Relaxed structures from a DFT study of the reaction SiCl* + H* → HCl* + Si* on Si-terminated tetragonal MoSi2(112) precovered with 14.5 O per nm²

They can include metastable forms and reference structures, such as a clean host or a free molecule. Learned potentials proposed many of the starting structures, and made any amorphous part.

A slab (Mo24O18Si60), relaxed in rev-vdW-DF2 with the first 48 atoms held:
102
Lattice="12.8556 0 0 -3.222 9.6417 0 0 0 25" pbc="T T F"
Si 3.178 3.18 6
Si 9.606 3.18 6
Si -0.039 6.394 6
Si 6.389 6.394 6
Si 3.172 9.608 6
Si 9.6 9.608 6
Si 5.609 2.397 6.673
Si 12.036 2.397 6.673
Si 2.392 5.611 6.673
Si 8.82 5.611 6.673
Si -0.825 8.825 6.673
Si 5.603 8.825 6.673
Mo 1.581 1.583 7.321
Mo 8.009 1.583 7.321
Mo 4.793 4.797 7.321
Mo 11.22 4.797 7.321
Mo 1.576 8.011 7.321
Mo 8.004 8.011 7.321
Si 3.982 0.769 7.968
Si 10.41 0.769 7.968
Si 0.765 3.983 7.968
Si 7.193 3.983 7.968
Si 3.977 7.197 7.968
Si 10.404 7.197 7.968
Si 3.196 3.199 8.641
Si 9.624 3.199 8.641
Si -0.02 6.413 8.641
Si 6.407 6.413 8.641
Si 3.191 9.627 8.641
Si 9.619 9.627 8.641
Mo 5.597 2.385 9.289
Mo 12.024 2.385 9.289
Mo 2.38 5.599 9.289
Mo 8.808 5.599 9.289
Mo -0.836 8.813 9.289
Mo 5.591 8.813 9.289
Si 1.57 1.571 9.937
Si 7.997 1.571 9.937
Si 4.781 4.785 9.937
Si 11.209 4.785 9.937
Si 1.564 7.999 9.937
Si 7.992 7.999 9.937
Si 4 0.787 10.609
Si 10.428 0.787 10.609
Si 0.784 4.001 10.609
Si 7.212 4.001 10.609
Si 3.995 7.215 10.609
Si 10.423 7.215 10.609
Mo 3.179 3.198 11.198
Mo -0.006 6.401 11.156
Mo 6.383 6.423 11.22
Mo 9.596 3.195 11.282
Mo 3.168 9.612 11.264
Mo 9.634 9.601 11.297
Si 2.363 5.542 11.944
Si 8.784 5.586 11.926
Si -0.752 8.739 11.893
Si 12 2.361 11.976
Si 5.537 2.385 12.062
Si 5.578 8.777 12.086
Si -1.543 4.878 12.445
Si 8.094 1.477 12.476
Si 1.637 1.739 12.483
Si 4.821 4.912 12.529
Si 1.631 7.964 12.536
Si 7.954 8.051 12.551
Mo -2.418 7.235 13.083
Mo 10.486 0.763 13.206
Mo 0.747 4.021 13.181
Mo 3.906 7.187 13.246
Mo 3.963 0.833 13.257
Mo 7.15 4.116 13.282
O 7.907 2.176 14.048
Si 9.461 3.093 13.974
Si -2.173 9.459 14.032
O 8.514 7.471 14.107
O 1.012 8.336 14.131
Si 2.19 5.747 14.522
O 0.45 5.624 14.723
Si 8.681 5.82 14.705
Si 5.372 8.663 14.669
O -0.2 0.729 14.802
O 3.888 2.704 14.803
Si -0.964 6.553 14.848
Si 0.18 2.356 14.88
O 2.436 0.251 15.014
O 6.609 9.6 15.012
Si 5.513 3.255 15.123
Si 2.401 3.411 15.136
O 5.392 7.035 15.083
O 3.838 9.107 15.099
Si 5.75 0.526 15.23
O 10.329 5.924 15.189
Si 6.296 5.6 15.258
Si 0.295 8.775 15.58
O 2.712 4.875 15.854
O 6.114 1.957 15.957
O 1.351 2.511 16.078
O 7.714 5.988 16.05
O 5.395 4.552 16.162
O -0.486 7.482 16.166
O 1.534 9.405 16.393
